Relaxed crystal structures

K2VF4 (I4/mmm), relaxed in r2SCAN+U:
{"group": "I4/mmm", "cell": {"a": 4.116, "c": 13.153}, "sites": [["K", "4e", 0, 0, 0.3545], ["V", "2a", 0, 0, 0], ["F", "4c", 0, 0.5, 0], ["F", "4e", 0, 0, 0.1581]]}

Ba2VF6 (I4/mmm), relaxed in r2SCAN+U:
{"group": "I4/mmm", "cell": {"a": 4.132, "c": 16.321}, "sites": [["Ba", "4e", 0, 0, 0.3468], ["V", "2a", 0, 0, 0], ["F", "4c", 0, 0.5, 0], ["F", "4e", 0, 0, 0.1246], ["F", "4d", 0, 0.5, 0.25]]}

Cs3VCl2F4 (P4/mmm), relaxed in r2SCAN+U:
{"group": "P4/mmm", "cell": {"a": 4.002, "c": 14.815}, "sites": [["Cs", "1d", 0.5, 0.5, 0.5], ["Cs", "2h", 0.5, 0.5, 0.2129], ["V", "1a", 0, 0, 0], ["F", "2f", 0, 0.5, 0], ["F", "2g", 0, 0, 0.1269], ["Cl", "2g", 0, 0, 0.3575]]}

Cs6V2Cl5F7 (P4/mmm), relaxed in r2SCAN+U:
{"group": "P4/mmm", "cell": {"a": 3.992, "c": 31.319}, "sites": [["F", "1a", 0, 0, 0], ["V", "2g", 0, 0, 0.0619], ["F", "4i", 0, 0.5, 0.0628], ["F", "2g", 0, 0, 0.1214], ["Cs", "2h", 0.5, 0.5, 0.1616], ["Cl", "2g", 0, 0, 0.2301], ["Cs", "2h", 0.5, 0.5, 0.2976], ["Cl", "2g", 0, 0, 0.3651], ["Cs", "2h", 0.5, 0.5, 0.4325], ["Cl", "1b", 0, 0, 0.5]]}

Cs6V2Br5F7 (P4/mmm), relaxed in r2SCAN+U:
{"group": "P4/mmm", "cell": {"a": 4.054, "c": 32.531}, "sites": [["Cs", "2g", 0, 0, 0.0692], ["Cs", "2g", 0, 0, 0.2076], ["Cs", "2g", 0, 0, 0.3472], ["V", "2h", 0.5, 0.5, 0.4409], ["Br", "1c", 0.5, 0.5, 0], ["Br", "2h", 0.5, 0.5, 0.1384], ["Br", "2h", 0.5, 0.5, 0.2768], ["F", "1d", 0.5, 0.5, 0.5], ["F", "2h", 0.5, 0.5, 0.384], ["F", "4i", 0, 0.5, 0.4397]]}

Cs7V2F11 (I4/mmm), relaxed in r2SCAN+U:
{"group": "I4/mmm", "cell": {"a": 4.267, "c": 47.334}, "sites": [["F", "2a", 0, 0, 0], ["Cs", "2b", 0, 0, 0.5], ["V", "4e", 0, 0, 0.0454], ["F", "8g", 0, 0.5, 0.046], ["F", "4e", 0, 0, 0.0892], ["Cs", "4e", 0, 0, 0.4083], ["Cs", "4e", 0, 0, 0.1546], ["F", "4e", 0, 0, 0.344], ["F", "4e", 0, 0, 0.2176], ["Cs", "4e", 0, 0, 0.2814]]}

Rb7V2Cl4F7 (I4/mmm), relaxed in r2SCAN+U:
{"group": "I4/mmm", "cell": {"a": 4.393, "c": 48.521}, "sites": [["F", "2a", 0, 0, 0], ["Rb", "2b", 0, 0, 0.5], ["V", "4e", 0, 0, 0.0427], ["F", "8g", 0, 0.5, 0.0422], ["F", "4e", 0, 0, 0.0849], ["Rb", "4e", 0, 0, 0.4189], ["Rb", "4e", 0, 0, 0.1442], ["Cl", "4e", 0, 0, 0.3522], ["Cl", "4e", 0, 0, 0.2143], ["Rb", "4e", 0, 0, 0.2838]]}

Cs7V2F11 (P-6), relaxed in r2SCAN+U:
{"group": "P-6", "cell": {"a": 10.206, "c": 5.294}, "sites": [["V", "2g", 0, 0, 0.253], ["F", "3j", 0.1434, -0.0183, 0], ["F", "3k", 0.1687, 0.1513, 0.5], ["Cs", "3j", 0.3517, 0.3269, 0], ["Cs", "3k", 0.3154, 0.898, 0.5], ["Cs", "1f", "2/3", "1/3", 0.5], ["F", "3j", 0.4855, 0.142, 0], ["F", "2h", "1/3", "2/3", 0.253]]}
